Relaxed surfaces of La4N3F (Cmmm)

Miller indices refer to the conventional cell with roughly a = 7.5 Å, b = 10.5 Å, c = 3.7 Å. A slab's termination, or an adsorbate's site, needn't be the most stable one. Unless it was free, the lattice is the bulk crystal's, which may come from another functional.

A (010) slab (2 F, 8 La and 6 N atoms), relaxed in RPBE with the first 8 atoms held:
16
Lattice="3.7525 0 0 0 7.6016 0 0 0 23.6531" pbc="T T F"
F 1.876 0 10.534
La 0 2.033 10.534
N 1.876 3.801 10.534
La 0 5.568 10.534
La 1.876 3.801 13.119
La 1.876 0 13.248
N 0 1.9 13.184
N 0 5.701 13.184
La 1.876 0 7.779
La 1.876 3.801 7.986
N 0 1.792 8.074
N 0 5.809 8.074
La 0 1.754 15.641
La 0 5.848 15.641
N 1.876 0 15.686
F 1.876 3.801 15.972

A (010) slab (2 F, 8 La and 6 N atoms), relaxed in RPBE with the first 8 atoms held:
16
Lattice="3.7525 0 0 0 7.6016 0 0 0 23.6531" pbc="T T F"
La 1.876 0 6.529
La 1.876 3.801 6.736
N 0 1.792 6.824
N 0 5.809 6.824
F 1.876 0 9.284
La 0 2.033 9.284
N 1.876 3.801 9.284
La 0 5.568 9.284
La 1.876 3.801 11.931
La 1.876 0 11.952
N 0 1.881 12.122
N 0 5.72 12.122
N 1.876 0 14.411
La 0 1.743 14.457
La 0 5.859 14.457
F 1.876 3.801 14.743

A (010) slab (2 F, 8 La and 6 N atoms), relaxed in RPBE with the first 8 atoms held:
16
Lattice="3.7525 0 0 0 7.6016 0 0 0 23.6531" pbc="T T F"
F 1.876 3.801 6.431
N 1.876 0 6.717
La 0 1.754 6.762
La 0 5.848 6.762
La 1.876 0 9.155
N 0 1.9 9.22
N 0 5.701 9.22
La 1.876 3.801 9.284
La 0 2.026 11.869
La 0 5.575 11.869
N 1.876 3.801 11.979
F 1.876 0 12.053
N 0 1.805 14.34
N 0 5.797 14.34
La 1.876 3.801 14.453
La 1.876 0 14.64

A (010) slab with N added as an adsorbate (4 F, 16 La and 13 N atoms), relaxed in RPBE with the first 16 atoms held:
33
Lattice="7.505 0 0 0 7.6016 0 0 0 23.6531" pbc="T T F"
F 1.876 3.801 6.431
F 5.629 3.801 6.431
N 1.876 0 6.717
N 5.629 0 6.717
La 0 1.754 6.762
La 3.752 1.754 6.762
La 0 5.848 6.762
La 3.752 5.848 6.762
La 1.876 0 9.155
La 5.629 0 9.155
N 0 1.9 9.22
N 3.752 1.9 9.22
N 0 5.701 9.22
N 3.752 5.701 9.22
La 1.876 3.801 9.284
La 5.629 3.801 9.284
La 0 2.023 11.839
La 3.752 2.016 11.898
La 0 5.571 11.904
La 3.752 5.557 11.931
N 1.886 3.811 11.97
N 5.619 3.811 11.97
F 1.919 7.566 12.05
F 5.586 7.566 12.05
N 0 1.827 14.155
N 3.752 1.781 14.346
N 3.752 5.615 14.401
N 0 5.757 14.353
La 1.869 3.775 14.535
La 5.636 3.775 14.535
La 1.831 0.03 14.692
La 5.674 0.03 14.692
N 0 1.676 15.525

A (010) slab with N added as an adsorbate (4 F, 16 La and 13 N atoms), relaxed in RPBE with the first 16 atoms held:
33
Lattice="7.505 0 0 0 7.6016 0 0 0 23.6531" pbc="T T F"
La 1.876 0 6.529
La 5.629 0 6.529
La 1.876 3.801 6.736
La 5.629 3.801 6.736
N 0 1.792 6.824
N 3.752 1.792 6.824
N 0 5.809 6.824
N 3.752 5.809 6.824
F 1.876 0 9.284
F 5.629 0 9.284
La 0 2.033 9.284
La 3.752 2.033 9.284
N 1.876 3.801 9.284
N 5.629 3.801 9.284
La 0 5.568 9.284
La 3.752 5.568 9.284
N 7.185 5.97 11.703
N 3.92 2.077 11.804
La 2.014 3.654 11.857
La 5.779 3.793 12.095
La 1.501 7.467 12.182
N 3.55 5.758 12.296
La 5.334 7.56 12.262
N 0.152 2.053 12.354
N 1.534 7.476 14.636
F 5.688 3.725 14.718
La 3.311 5.738 14.681
N 5.087 7.205 14.67
La 0.779 2.16 14.88
La 4.743 1.639 15.708
La 7.126 6.63 15.722
F 2.782 3.407 15.795
N 6.827 1.191 16.313

A (010) slab (4 F, 16 La and 12 N atoms), relaxed in RPBE with the first 16 atoms held:
32
Lattice="7.505 0 0 0 7.6016 0 0 0 23.6531" pbc="T T F"
F 1.876 3.801 6.431
F 5.629 3.801 6.431
N 1.876 0 6.717
N 5.629 0 6.717
La 0 1.754 6.762
La 3.752 1.754 6.762
La 0 5.848 6.762
La 3.752 5.848 6.762
La 1.876 0 9.155
La 5.629 0 9.155
N 0 1.9 9.22
N 3.752 1.9 9.22
N 0 5.701 9.22
N 3.752 5.701 9.22
La 1.876 3.801 9.284
La 5.629 3.801 9.284
La 0 2.034 11.868
La 3.752 2.027 11.856
La 0 5.567 11.868
La 3.752 5.576 11.855
N 1.877 3.801 11.958
N 5.628 3.801 11.958
F 1.875 0.001 12.067
F 5.63 0.001 12.067
N 3.752 2.021 14.334
N 3.752 5.588 14.333
N 0 1.64 14.364
N 0 5.963 14.364
La 1.957 3.801 14.479
La 5.548 3.801 14.479
La 1.787 0 14.659
La 5.718 0 14.659

A (201) slab (3 F, 12 La and 9 N atoms), relaxed in RPBE:
24
Lattice="7.5238 0 0 0.0594 7.5236 0 0 0 21.1676" pbc="T T F"
F 0.948 0.94 7.695
La 6.505 6.454 7.79
N 4.811 0.82 8.056
La 2.943 2.92 8.052
La 6.557 2.879 8.088
N 4.773 4.736 8.089
N 0.858 4.805 8.056
La 2.93 6.534 8.088
La 1.048 1.04 10.548
La 4.673 1.001 10.584
N 2.856 2.833 10.584
N 6.618 2.833 10.584
La 4.664 4.627 10.62
La 1.038 4.665 10.584
N 2.885 6.595 10.584
F 6.647 6.595 10.584
N 0.938 0.931 13.079
N 4.854 0.862 13.111
La 2.769 2.747 13.115
La 6.678 2.788 13.079
N 0.9 4.847 13.111
La 2.841 6.656 13.079
La 6.79 6.736 13.377
F 4.764 4.726 13.473

A (201) slab with N added as an adsorbate (3 F, 12 La and 10 N atoms), relaxed in RPBE with the first 15 atoms held:
25
Lattice="7.5238 0 0 0.0594 7.5236 0 0 0 21.1676" pbc="T T F"
F 0.948 0.94 6.445
La 6.505 6.454 6.54
N 4.811 0.82 6.806
La 2.943 2.92 6.802
La 6.557 2.879 6.838
N 4.773 4.736 6.839
N 0.858 4.805 6.806
La 2.93 6.534 6.838
La 4.673 1.001 9.334
N 2.856 2.833 9.334
N 6.618 2.833 9.334
La 1.038 4.665 9.334
N 2.885 6.595 9.334
F 6.647 6.595 9.334
La 4.664 4.627 9.37
La 1.036 1.082 9.622
N 1.367 0.646 11.85
N 5.025 0.51 11.85
N 0.622 4.35 11.883
La 3.163 6.665 11.96
La 6.065 3.21 12.195
La 1.788 2.807 13.008
F 3.998 4.502 13.076
La 6.977 7.471 13.053
N 7.201 2.098 13.715

A (201) slab with N added as an adsorbate (3 F, 12 La and 10 N atoms), relaxed in RPBE with the first 15 atoms held:
25
Lattice="7.5238 0 0 0.0594 7.5236 0 0 0 21.1676" pbc="T T F"
F 0.948 0.94 6.445
La 6.505 6.454 6.54
N 4.811 0.82 6.806
La 2.943 2.92 6.802
La 6.557 2.879 6.838
N 4.773 4.736 6.839
N 0.858 4.805 6.806
La 2.93 6.534 6.838
La 4.673 1.001 9.334
N 2.856 2.833 9.334
N 6.618 2.833 9.334
La 1.038 4.665 9.334
N 2.885 6.595 9.334
F 6.647 6.595 9.334
La 4.664 4.627 9.37
La 1.026 1.014 9.25
N 0.938 0.923 11.518
N 4.753 0.659 11.856
La 2.699 2.719 11.922
La 6.713 2.772 11.902
N 0.767 4.675 11.857
La 2.85 6.694 11.907
F 4.767 4.725 12.222
La 6.779 6.714 12.272
N 0.916 0.89 12.913

A (201) slab (3 F, 12 La and 9 N atoms), relaxed in RPBE with the first 15 atoms held:
24
Lattice="7.5238 0 0 0.0594 7.5236 0 0 0 21.1676" pbc="T T F"
F 0.948 0.94 6.445
La 6.505 6.454 6.54
N 4.811 0.82 6.806
La 2.943 2.92 6.802
La 6.557 2.879 6.838
N 4.773 4.736 6.839
N 0.858 4.805 6.806
La 2.93 6.534 6.838
La 4.673 1.001 9.334
N 2.856 2.833 9.334
N 6.618 2.833 9.334
La 1.038 4.665 9.334
N 2.885 6.595 9.334
F 6.647 6.595 9.334
La 4.664 4.627 9.37
La 1.058 1.038 9.303
N 0.931 0.925 11.84
La 6.674 2.755 11.833
La 2.865 6.654 11.835
N 4.945 0.792 11.864
La 2.725 2.797 11.878
N 0.997 4.783 11.871
F 4.76 4.721 12.227
La 6.807 6.73 12.157
